Relaxed structures: amorphous SiO2/HfO2 with an oxide layer of 75% V and 25% Ag

Each slab has the added oxide between SiO2 below and HfO2 above. Learned potentials melted, quenched and relaxed it. DFT then relaxed only its middle, for up to 12 steps.

A slab (Ag2Hf24O112Si24V6), relaxed in r2SCAN:
168
Lattice="10.5 0 0 0 10.5 0 0 0 30" pbc="T T F"
O 4.976 3.59 5.46
O 7.311 4.863 5.512
O 5.118 6.359 5.521
O 6.064 8.851 5.573
O 5.819 0.955 5.662
O 8.28 0.032 5.793
O 0.345 1.408 5.839
O 8.697 2.614 5.766
O 3.318 1.573 5.939
Si 5.746 4.946 5.977
Si 4.845 2.131 6.212
O 3.46 8.271 6.176
Si 6.719 10.214 6.197
Si 9.296 1.217 6.343
Si 8.514 4.124 6.324
O 9.864 5.05 6.27
Si 5.002 7.804 6.25
Si 1.825 1.175 6.517
O 1.703 10.051 6.522
O 1.164 7.209 6.728
Si 2.095 8.552 7.002
Si 0.31 5.913 7.302
O 5.679 4.941 7.609
O 5.481 2.404 7.723
O 1.847 2.175 7.805
O 7.958 3.794 7.821
O 6.62 9.999 7.835
O 5.318 7.782 7.85
O 9.252 0.925 7.972
O 1.253 4.799 8.034
Si 6.4 3.652 8.293
O 9.771 6.56 8.327
O 2.117 8.838 8.601
Si 1.799 3.466 8.783
Si 5.643 9.071 8.784
O 8.858 8.914 9.001
O 4.357 10.012 9.102
Si 8.957 0.028 9.277
O 3.148 3.908 9.595
Si 9.406 7.492 9.564
Si 2.879 9.75 9.691
O 6.538 3.665 9.867
O 0.792 2.828 9.958
O 2.3 0.69 10.096
O 10.275 0.281 10.156
O 7.683 0.54 10.172
O 6.071 8.467 10.233
O 8.255 6.699 10.382
Si 0.909 1.347 10.619
O 0.169 7.664 10.57
O 3.459 6.207 10.902
O 2.86 8.866 11.014
Si 3.393 4.558 11.108
Si 6.4 3.758 11.457
Si 7.322 0.774 11.749
O 4.876 4.172 11.723
Si 3.155 7.504 11.798
Si 5.969 8.542 11.851
O 6.736 2.263 12.024
Si 8.091 6.371 11.954
O 2.289 4.131 12.141
O 7.418 4.894 12.103
O 0.745 1.212 12.238
Si 0.253 7.651 12.198
O 6.269 10.099 12.236
O 7.088 7.551 12.547
O 4.583 7.959 12.533
O 8.661 0.591 12.608
O 9.55 6.614 12.674
O 1.778 7.258 12.67
O 10.434 9.138 12.725
Si 10.189 0.22 12.988
Ag 2.725 4.307 14.157
O 0.265 3.695 14.417
O 10.284 0.427 14.575
Ag 6.079 8.12 14.958
O 3.526 1.799 15.335
O 5.584 10.268 15.606
V 10.119 3.843 15.857
O 2.852 9.512 15.874
V 4.093 0.297 16.029
O 9.159 5.396 15.985
O 9.203 2.423 16.242
O 4.57 6.948 16.246
O 3.445 4.56 16.253
O 0.223 9.004 16.429
Hf 9.967 0.56 16.453
O 2.033 7.106 16.759
Hf 2.899 2.694 17.042
O 0.981 3.873 16.997
V 1.749 8.771 16.995
O 1.202 1.145 17.057
V 3.517 6.067 17.11
O 7.324 7.302 17.056
O 6.993 4.52 17.192
V 8.092 5.799 17.302
O 3.976 0.869 17.629
O 4.361 3.179 18.536
O 9.627 10.31 18.485
O 9.54 5.602 18.584
O 4.716 5.943 18.62
O 4.221 8.657 18.559
O 6.548 9.897 18.567
O 2.268 5.618 18.661
O 1.718 9.405 18.688
O 7.004 2.261 18.928
O 2.003 2.592 18.943
Hf 5.993 7.798 18.883
O 10.048 2.545 18.972
Hf 6.084 4.211 19.068
Hf 0.789 4.316 19.122
Hf 0.932 0.838 19.154
O 7.083 6.016 19.154
V 6.434 0.737 19.535
O 7.663 8.092 20.127
Hf 3.315 9.184 20.238
Hf 9.129 9.393 20.286
O 2.538 0.664 20.437
Hf 8.738 2.522 20.401
Hf 3.48 2.595 20.358
Hf 3.417 5.957 20.361
Hf 8.701 6.085 20.399
O 7.615 4.152 20.52
O 5.067 0.833 20.606
O 7.732 0.572 20.658
O 2.297 4.23 20.735
O 2.361 7.58 20.69
O 10.273 0.673 20.849
O 4.921 4.208 20.802
O 10.105 4.336 20.821
O 5.006 7.664 20.752
O 10.079 7.678 20.774
O 3.817 2.46 22.459
O 9.068 2.456 22.458
O 3.819 5.953 22.454
O 9.067 5.958 22.454
O 3.817 9.47 22.451
O 9.066 9.468 22.45
O 6.343 2.455 22.648
O 1.09 9.46 22.648
O 1.093 2.458 22.657
O 1.09 5.955 22.651
O 6.341 5.951 22.655
O 6.339 9.455 22.651
Hf 5.224 0.706 22.94
Hf 10.474 0.708 22.942
Hf 5.224 4.202 22.945
Hf 10.476 4.205 22.946
Hf 5.23 7.703 22.941
Hf 10.477 7.708 22.938
Hf 2.561 2.457 24.045
Hf 7.808 2.453 24.041
Hf 2.562 5.955 24.037
Hf 7.812 5.952 24.039
Hf 2.561 9.46 24.035
Hf 7.812 9.457 24.037
O 3.85 0.708 24.413
O 9.099 0.705 24.415
O 3.852 4.207 24.417
O 9.1 4.207 24.414
O 3.854 7.709 24.407
O 9.104 7.709 24.407
O 1.408 0.705 24.469
O 6.657 0.706 24.466
O 1.411 4.209 24.472
O 6.66 4.201 24.47
O 1.415 7.708 24.46
O 6.665 7.703 24.466

A slab (Ag2Hf24O112Si24V6), relaxed in r2SCAN:
168
Lattice="10.5 0 0 0 10.5 0 0 0 31" pbc="T T F"
O 4.485 0.013 5.467
O 4.401 7.62 5.53
O 4.502 2.638 6.014
O 2.312 8.982 6.107
Si 3.951 9.093 6.066
O 3.802 5.15 6.209
Si 5.057 1.201 6.464
O 6.688 1.162 6.629
O 2.048 3.235 6.841
Si 4.222 6.594 6.811
Si 3.596 3.694 6.858
O 0.42 6.954 7.244
Si 1.615 8.083 7.316
O 8.996 0.065 7.516
O 10.227 4.294 7.467
O 4.698 9.013 7.53
O 5.656 6.439 7.553
O 8.428 6.353 7.742
O 2.917 7.122 7.725
Si 7.608 0.792 7.945
Si 0.862 3.185 7.942
O 4.47 0.941 7.981
Si 9.959 5.845 7.983
O 0.477 1.61 8.125
O 0.916 9.347 8.117
Si 10.395 0.1 8.378
O 4.059 3.789 8.405
Si 6.963 6.134 8.445
O 6.933 4.547 8.736
Si 5.059 10.08 8.678
O 8.03 2.126 8.817
O 6.671 10.283 8.844
O 1.39 3.783 9.368
O 10.214 5.807 9.596
Si 7.216 3.248 9.678
O 6.761 7.087 9.738
Si 4.276 3.383 9.98
O 4.249 9.735 9.958
O 10.148 10.427 9.983
O 5.749 2.721 10.076
Si 0.822 4.905 10.404
O 3.391 2.22 10.707
O 1.97 6.038 10.699
O 4.248 4.838 10.794
Ag 1.159 8.31 10.781
O 8.458 8.69 10.883
O 8.032 3.364 11.072
Si 7.155 7.776 11.151
O 3.744 7.667 11.278
Si 9.213 10.062 11.275
Si 3.419 6.073 11.45
Si 4.432 9.139 11.436
O 8.177 0.746 11.555
O 5.988 8.788 11.722
O 0.408 4.238 11.762
Si 3.237 1.461 12.182
O 7.455 6.567 12.167
O 3.656 10.324 12.246
Si 8.106 2.225 12.266
O 10.222 9.697 12.501
O 1.731 1.739 12.647
O 3.369 5.957 13.064
O 4.25 2.192 13.181
O 6.801 2.24 13.185
O 9.396 2.362 13.169
O 1.045 7.582 13.162
Hf 0.609 3.197 13.444
Si 8.014 6.5 13.708
Si 10.343 8.581 13.72
O 8.9 7.867 13.838
Si 5.51 2.7 14.018
V 2.046 6.441 14.141
O 5.457 4.303 14.168
O 1.146 5.101 14.174
O 8.831 5.215 14.168
O 6.688 6.563 14.674
O 2.255 3.049 15.035
O 0.405 9.082 15.107
Si 6.049 5.218 15.376
O 0.141 1.067 15.544
O 5.513 2.076 15.517
O 10.372 3.414 15.608
O 2.53 6.89 15.69
V 1.262 2.442 16.195
O 7.135 4.405 16.232
O 10.425 6.344 16.246
O 3.884 9.036 16.199
O 2.587 0.89 16.264
Hf 9.108 4.883 16.252
O 8.7 9.554 16.292
O 4.871 5.676 16.392
V 10.322 10.225 16.504
O 6.227 8.483 16.786
V 3.098 10.134 17.172
V 5.773 1.898 17.255
O 8.221 6.744 17.35
Hf 4.665 7.376 17.349
V 7.819 8.364 17.26
O 1.337 9.373 17.322
Hf 1.201 7.154 17.443
O 5.023 0.389 17.664
O 1.549 2.894 17.79
O 7.344 2.011 17.856
O 10.151 0.399 18.076
O 9.31 4.036 18.152
O 4.896 2.761 18.419
Ag 3.619 4.562 18.365
O 1.594 5.512 18.445
O 3.024 7.934 18.362
O 10.378 7.895 18.797
O 7.896 8.834 18.888
O 2.847 0.043 18.989
Hf 0.525 4.045 19.285
O 5.174 6.973 19.253
Hf 0.773 9.826 19.542
Hf 7.882 3.214 19.567
O 7.622 5.431 19.656
Hf 4.582 0.853 19.809
O 5.497 9.525 19.841
Hf 8.886 7.019 19.88
O 6.697 1.312 20.357
Hf 3.73 8.338 20.352
O 9.565 2.688 20.459
O 10.233 5.492 20.464
O 4.132 4.837 20.645
O 1.681 8.454 20.746
O 9.442 9.758 20.718
Hf 7.343 9.88 20.664
O 1.638 3.41 20.843
Hf 5.893 5.686 20.77
O 6.591 3.709 21.043
O 1.211 0.535 21.086
O 7.266 7.857 21.183
O 4.247 2.134 21.32
O 3.834 10.128 21.382
O 9.596 7.375 21.768
Hf 0.477 2.158 22.048
O 4.095 7.337 21.99
Hf 3.232 3.877 22.146
Hf 5.949 2.215 22.467
Hf 0.193 5.704 22.521
Hf 0.073 9.145 22.502
O 6.594 5.895 22.624
O 6.736 0.084 22.659
O 2.191 5.454 22.803
Hf 3.094 0.363 23.038
O 10.284 3.788 23.085
Hf 7.957 7.406 23.12
O 10.243 0.62 23.181
O 2.342 2.291 23.211
O 4.976 3.915 23.313
O 1.809 9.418 23.342
O 7.764 2.494 23.376
O 0.722 7.329 23.59
Hf 2.814 7.487 23.594
O 8.899 9.085 23.737
O 9.02 5.828 23.826
O 4.811 1.105 23.862
Hf 8.532 0.744 24.297
Hf 5.618 5.628 24.336
O 3.931 9.219 24.294
Hf 5.85 9.671 24.276
O 6.416 7.699 24.446
Hf 8.656 3.871 24.511
O 3.864 6.359 24.838
O 7.002 4.629 25.31
O 9.255 2.215 25.415
O 7.09 0.052 25.466

A slab (Ag2Hf24O112Si24V6), relaxed in r2SCAN:
168
Lattice="10.5 0 0 0 10.5 0 0 0 30" pbc="T T F"
O 0.985 2.749 5.482
O 1.237 5.369 5.609
O 4.037 5.784 5.68
O 2.299 7.861 5.834
O 2.121 0.061 5.856
O 10.129 0.573 5.857
O 9.185 4.072 6.065
Si 1.067 1.28 6.191
O 7.373 2.01 6.244
Si 0.334 4.105 6.179
O 6.572 4.59 6.168
Si 2.515 6.272 6.157
O 6.233 7.219 6.228
O 8.583 8.67 6.162
Si 5.492 5.781 6.494
Si 7.741 3.559 6.696
Si 1.964 9.177 6.731
O 6.373 9.893 6.701
Si 9.562 9.841 6.77
Si 7.108 8.425 6.861
Si 7.122 0.737 7.259
O 0.416 9.106 7.281
O 8.574 0.166 7.787
O 1.441 1.63 7.76
O 0.587 4.054 7.78
O 2.531 6.176 7.775
O 5.068 5.57 8.054
O 2.905 9.26 8.057
O 3.155 3.699 8.325
O 7.752 3.458 8.351
O 7.347 8.009 8.42
O 6.284 1.317 8.516
Si 1.657 3.068 8.497
Si 3.575 5.255 8.609
Si 7.101 2.418 9.414
O 4.971 8.315 9.366
Si 3.548 9.07 9.52
Si 6.471 7.926 9.803
O 1.109 3.233 10.007
O 8.341 1.745 10.233
O 3.502 5.669 10.156
O 3.873 10.428 10.334
O 6.022 3.094 10.392
O 2.53 8.13 10.366
O 0.981 5.952 10.502
O 6.389 6.549 10.698
O 7.185 8.994 10.787
Si 0.576 4.449 10.947
Si 2.404 6.627 10.904
O 9.466 4.481 11.237
O 3.605 2.324 11.281
O 1.641 0.337 11.595
Si 3.146 0.747 11.554
Si 4.993 3.084 11.642
Si 8.823 1.642 11.774
O 4.966 4.644 12.116
O 8.688 0.094 12.233
Si 6.072 5.881 12.152
O 10.31 2.013 12.294
Si 7.512 9.474 12.276
O 1.33 4.139 12.36
O 7.924 2.762 12.524
O 2.629 6.618 12.5
Si 8.614 4.231 12.627
O 7.469 5.331 12.781
O 5.535 2.297 12.938
O 6.232 10.182 12.897
O 3.831 0.379 13.056
Ag 0.546 10.009 13.111
O 5.347 6.823 13.249
Si 0.467 3.136 13.289
O 7.999 8.281 13.253
Si 5.334 0.831 13.538
O 9.71 4.049 13.83
Hf 3.645 6.207 14.089
O 1.422 2.447 14.356
O 3.189 4.411 14.825
Ag 2.692 9.704 14.756
V 8.685 8.053 14.892
O 10.154 9.181 14.885
O 9.239 6.586 15.035
O 5.702 0.932 15.1
O 2.33 7.396 15.214
O 3.135 1.274 15.732
V 2.567 2.969 15.673
O 8.879 0.763 15.814
O 4.765 7.044 15.959
O 7.888 8.512 16.34
V 10.252 9.957 16.53
O 0.869 0.552 16.647
Hf 4.838 1.181 16.809
O 1.329 3.324 16.76
V 1.599 7.2 16.792
O 4.053 3.143 16.945
O 0.791 5.86 16.973
O 4.281 9.539 16.981
O 7.427 2.714 17.094
V 8.126 1.185 17.223
O 0.632 8.534 17.245
V 4.514 7.904 17.328
O 6.744 0.126 17.598
O 2.993 7.166 18.068
O 9.231 10.162 18.1
O 5.875 7.63 18.424
O 9.303 2.045 18.536
O 9.059 7.358 18.481
Hf 7.705 8.719 18.516
O 2.438 1.994 18.743
O 5.472 1.984 18.668
Hf 0.713 3.268 18.692
O 5.906 4.611 18.718
Hf 4.068 3.507 19.022
Hf 7.704 3.63 19.065
O 9.615 4.553 19.063
O 2.086 4.607 19.184
O 4.177 10.24 19.924
Hf 9.537 0.7 20.132
Hf 5.864 6.184 20.132
Hf 9.289 6.316 20.088
O 0.718 10.208 20.118
O 7.636 10.207 20.073
Hf 2.462 0.705 20.218
Hf 5.845 0.769 20.199
Hf 2.568 6.364 20.152
O 4.162 5.045 20.404
O 7.532 2.294 20.549
O 7.606 5.099 20.454
O 0.673 7.061 20.536
O 7.551 7.593 20.528
O 0.504 2.286 20.55
O 4.154 7.506 20.625
O 4.109 2.255 20.696
O 2.361 1.088 22.249
O 5.87 1.092 22.247
O 9.371 1.091 22.242
O 5.869 6.345 22.247
O 2.359 6.34 22.251
O 9.366 6.345 22.253
O 2.364 3.612 22.449
O 5.867 3.616 22.439
O 9.365 3.619 22.441
O 2.374 8.865 22.446
O 5.873 8.868 22.437
O 9.376 8.866 22.445
Hf 0.613 2.498 22.732
Hf 4.117 2.501 22.734
Hf 7.618 2.501 22.728
Hf 0.623 7.749 22.739
Hf 4.123 7.752 22.733
Hf 7.623 7.752 22.733
Hf 2.365 5.084 23.834
Hf 5.868 5.086 23.828
Hf 9.365 5.085 23.834
Hf 2.374 10.334 23.834
Hf 5.876 10.334 23.829
Hf 9.376 10.337 23.83
O 0.617 1.123 24.204
O 4.12 1.125 24.202
O 7.627 1.125 24.198
O 0.617 6.373 24.211
O 4.115 6.376 24.2
O 7.614 6.377 24.206
O 0.611 3.932 24.261
O 4.119 3.936 24.259
O 7.615 3.935 24.257
O 0.628 9.181 24.266
O 4.129 9.184 24.261
O 7.622 9.184 24.259

A slab (Ag2Hf24O112Si24V6), relaxed in r2SCAN:
168
Lattice="10.5 0 0 0 10.5 0 0 0 29" pbc="T T F"
O 3.092 10.142 5.046
O 5.09 1.649 5.064
O 2.459 2.173 5.08
O 7.808 2.2 5.329
O 2.63 7.328 5.354
Si 3.602 1.123 5.549
O 10.441 2.784 5.644
O 6.095 4.151 5.59
O 2.141 4.635 5.737
O 9.418 0.23 5.807
Si 6.279 2.517 5.781
O 0.182 6.115 5.799
Si 3.26 8.761 5.897
Si 1.507 3.139 5.976
Si 9.194 1.832 6.105
Si 1.749 6.162 6.13
O 4.846 8.746 6.12
O 8.343 5.433 6.236
O 9.32 8.074 6.364
O 6.265 6.781 6.536
Si 6.777 5.261 6.581
Si 9.443 6.507 6.735
O 7.219 9.412 6.659
Si 8.832 9.543 6.76
Si 6.088 8.315 7.026
O 3.617 1.126 7.18
O 6.202 2.205 7.38
O 2.619 8.9 7.375
O 1.699 2.822 7.571
O 8.988 1.961 7.73
O 1.749 6.509 7.737
O 6.53 4.688 8.081
Si 3.077 2.262 8.207
O 4.138 3.494 8.307
O 9.324 9.931 8.258
O 9.465 6.393 8.367
Si 2.61 7.685 8.449
Si 5.746 3.326 8.458
O 5.972 8.357 8.659
O 3.969 6.852 8.763
Si 9.196 0.89 8.96
Ag 1.743 4.996 9.432
O 2.876 1.663 9.684
Si 5.196 7.378 9.694
O 1.968 8.4 9.695
O 0.04 1.177 9.831
O 6.106 2.856 9.927
O 7.975 0.799 10.015
Si 9.31 6.629 9.997
O 5.971 6.056 10.13
O 8.505 7.966 10.473
O 8.458 5.401 10.666
O 0.255 6.878 10.74
O 4.646 8.176 10.984
Si 2.732 2.437 11.136
O 2.074 3.856 11.1
Si 1.191 8.19 11.088
Si 6.953 5.603 11.332
Si 0.292 0.695 11.375
O 0.432 9.573 11.415
Si 5.819 2.821 11.519
Si 7.897 0.661 11.644
O 4.259 2.472 11.759
O 1.617 1.457 11.997
O 6.376 4.273 12.047
Si 8.027 8.154 12.044
O 7.456 9.664 12.101
O 9.409 1.007 12.183
O 6.769 1.683 12.171
O 2.308 7.971 12.22
O 6.983 6.916 12.296
O 4.049 6.006 12.425
Si 3.914 7.646 12.35
O 9.162 7.893 13.174
O 4.509 8.218 13.704
O 3.079 3.736 14.028
V 3.501 5.366 13.998
O 3.373 0.938 14.182
O 2.165 6.193 14.318
Hf 1.936 2.147 14.609
O 0.005 1.394 15.003
V 8.868 7.857 14.966
O 7.272 7.395 15.128
Ag 1.882 8.217 15.057
O 0.577 4.003 15.184
O 9.032 9.578 15.186
O 4.691 5.706 15.348
O 10.112 6.838 15.533
O 5.321 2.75 15.619
Hf 5.281 8.199 15.598
O 6.156 9.943 15.61
Hf 4.508 0.701 15.831
V 9.971 0.295 16.151
O 3.681 9.369 16.163
O 0.812 9.697 16.287
O 2.636 1.899 16.399
V 5.071 4.205 16.422
V 0.205 5.1 16.36
O 9.229 4.835 17.047
O 1.82 6.115 16.986
O 8.606 0.64 17.28
O 3.79 3.988 17.543
O 6.207 4.551 17.606
O 5.696 8.089 17.61
O 8.383 8.341 17.61
O 5.538 0.84 17.685
O 0.468 1.051 17.822
O 0.835 4.077 17.844
Hf 7.066 9.803 17.903
Hf 1.606 9.707 18.175
Hf 2.044 2.541 18.319
O 0.553 7.864 18.269
V 1.945 6.654 18.579
O 2.93 0.577 18.741
O 2.93 8.278 18.796
O 3.564 6.026 19.134
O 8.652 2.807 19.299
Hf 4.89 4.378 19.319
Hf 9.768 4.404 19.277
Hf 9.349 8.056 19.33
Hf 9.567 1.086 19.39
Hf 4.829 7.728 19.377
Hf 4.721 1.125 19.479
O 8.895 6.172 19.538
O 8.292 9.943 19.585
O 3.465 2.847 19.688
O 1.007 5.886 19.791
O 5.68 9.666 19.751
O 0.476 9.827 19.821
O 0.669 2.603 19.88
O 5.95 2.706 19.878
O 5.922 6.131 19.906
O 4.741 0.937 21.51
O 9.991 0.942 21.498
O 4.736 4.432 21.512
O 9.986 4.438 21.499
O 4.738 7.928 21.512
O 9.989 7.94 21.5
O 2.02 0.937 21.694
O 7.269 0.935 21.704
O 2.016 4.441 21.696
O 7.263 4.432 21.712
O 2.018 7.94 21.696
O 7.266 7.934 21.707
Hf 0.903 2.688 21.978
Hf 6.152 2.683 21.999
Hf 0.902 6.189 21.98
Hf 6.152 6.184 21.998
Hf 0.903 9.689 21.98
Hf 6.155 9.684 21.994
Hf 3.486 0.935 23.091
Hf 8.744 0.936 23.089
Hf 3.485 4.437 23.093
Hf 8.744 4.434 23.091
Hf 3.485 7.936 23.093
Hf 8.742 7.936 23.09
O 2.34 2.688 23.507
O 4.782 2.683 23.471
O 7.596 2.682 23.524
O 10.039 2.689 23.456
O 2.339 6.19 23.512
O 4.783 6.181 23.471
O 7.598 6.187 23.52
O 10.038 6.187 23.457
O 2.339 9.687 23.515
O 4.781 9.685 23.461
O 7.596 9.687 23.52
O 10.037 9.691 23.455

A slab (Ag2Hf24O112Si24V6), relaxed in r2SCAN:
168
Lattice="10.5 0 0 0 10.5 0 0 0 30" pbc="T T F"
O 4.387 8.602 5.389
O 2.157 7.042 5.529
O 7.006 9.18 5.554
O 1.742 9.541 5.607
O 4.971 0.527 5.799
O 9.665 8.575 5.816
Si 2.89 8.423 5.964
Si 5.517 9.542 6.106
O 5.868 2.868 6.243
O 10.315 5.756 6.208
O 10.125 0.453 6.336
O 2.182 4.626 6.268
O 7.888 6.806 6.312
O 8.047 4.34 6.413
Si 8.16 8.385 6.388
Si 0.329 9.527 6.426
Si 1.388 6 6.506
O 3.144 2.26 6.552
Si 4.702 1.822 6.71
O 0.4 2.81 6.727
Si 8.85 5.644 6.877
Si 1.938 3.24 7.031
Si 7.188 3.207 7.135
Si 9.874 1.693 7.308
O 8.286 2.009 7.291
O 3.113 8.473 7.581
O 5.635 9.435 7.719
O 1.496 6.551 8.037
O 8.072 8.752 7.982
O 0.643 9.047 7.964
O 4.987 1.571 8.303
O 8.966 5.626 8.501
Si 1.843 8.073 8.505
O 1.97 3.516 8.616
O 6.578 3.609 8.605
O 10.328 1.296 8.793
Si 6.776 9.222 8.846
Si 5.526 2.671 9.391
O 7.243 0.069 9.585
O 4.237 3.451 9.906
Si 2.666 3.182 10.015
O 6.063 8.274 9.974
Si 9.174 5.687 10.1
O 2.13 8.195 10.083
Si 0.536 1.295 10.238
O 2.142 1.656 10.295
O 0.268 5.891 10.387
O 6.208 2.131 10.742
O 8.383 6.892 10.821
O 8.7 4.346 10.914
O 0.245 10.366 10.886
Si 6.772 0.662 11.013
O 10.381 2.443 11.134
O 2.256 4.255 11.127
Si 5.611 8.617 11.511
Si 1.196 5.35 11.596
O 5.614 10.235 11.645
Si 2.479 8.063 11.663
O 8.057 0.68 11.942
O 4.086 8.166 11.863
Si 9.611 3.543 12
O 2.018 6.596 12.248
Si 8.306 7.504 12.332
O 9.447 8.642 12.382
Si 0.103 9.748 12.372
O 6.765 8.022 12.492
O 0.208 4.583 12.621
O 1.609 9.103 12.588
O 8.869 2.77 13.205
O 10.126 0.405 13.435
Si 8.661 1.163 13.355
O 8.709 6.49 13.522
O 4.668 5.941 14.046
O 7.59 0.844 14.509
Ag 2.877 7.069 14.688
O 7.101 4.862 14.936
O 9.753 4.355 15.148
V 8.7 5.592 15.082
V 5.412 5.155 15.245
O 4.527 3.571 15.445
O 4.446 8.773 15.46
O 0.206 8.918 15.594
O 7.784 9.116 15.953
V 7.494 0.145 16.165
Ag 0.134 2.715 16.16
O 8.889 6.445 16.508
O 5.605 0.377 16.707
O 8.953 0.942 16.681
O 5.317 6.05 16.666
O 2.397 2.005 16.753
V 3.437 3.338 16.784
O 2.054 7.362 16.751
V 4.286 9.585 16.817
V 1.051 8.793 16.916
O 2.507 9.937 16.878
O 2.475 4.649 17.038
O 4.558 8.415 18.14
O 0.385 10.218 18.245
O 4.379 3.045 18.256
O 0.228 7.735 18.34
O 0.23 5.131 18.384
O 7.368 5.152 18.412
O 7.369 10.401 18.412
O 0.292 2.307 18.487
O 7.431 2.41 18.521
O 7.414 7.689 18.527
Hf 1.929 6.226 18.564
O 3.922 0.375 18.698
Hf 1.977 1.027 18.654
Hf 9.085 1.103 18.742
Hf 9.028 6.314 18.662
Hf 5.756 6.418 18.69
Hf 5.769 1.184 18.837
O 3.86 5.768 18.888
Hf 0.315 3.747 19.959
Hf 7.391 3.806 19.99
Hf 0.361 8.955 20.002
Hf 7.403 9.012 19.991
Hf 3.95 9.175 20.028
Hf 3.905 4.026 20.064
O 2.009 4.859 20.189
O 9.109 4.904 20.234
O 2.162 7.617 20.197
O 2.067 10.122 20.176
O 9.174 10.145 20.185
O 2.235 2.347 20.254
O 5.715 4.975 20.27
O 5.72 10.229 20.301
O 5.599 2.434 20.443
O 9.136 2.358 20.447
O 9.186 7.592 20.414
O 5.583 7.691 20.413
O 0.393 3.501 22.086
O 3.894 3.502 22.088
O 7.396 3.499 22.087
O 3.901 8.747 22.083
O 0.402 8.752 22.082
O 7.395 8.751 22.085
O 0.394 0.976 22.28
O 3.897 0.974 22.273
O 7.392 0.973 22.278
O 0.391 6.225 22.281
O 3.895 6.223 22.284
O 7.399 6.221 22.275
Hf 2.145 2.091 22.566
Hf 5.644 2.093 22.568
Hf 9.143 2.091 22.569
Hf 2.144 7.338 22.566
Hf 5.648 7.339 22.567
Hf 9.144 7.341 22.566
Hf 0.39 4.753 23.672
Hf 3.892 4.753 23.673
Hf 7.395 4.755 23.67
Hf 0.396 10.004 23.667
Hf 3.897 10.003 23.665
Hf 7.394 10.005 23.669
O 2.142 3.457 24.042
O 5.641 3.461 24.043
O 9.142 3.461 24.042
O 2.149 8.708 24.037
O 5.648 8.71 24.04
O 9.149 8.714 24.034
O 2.149 0.649 24.09
O 5.642 0.654 24.096
O 9.143 0.654 24.096
O 2.138 5.9 24.096
O 5.647 5.902 24.094
O 9.141 5.905 24.101
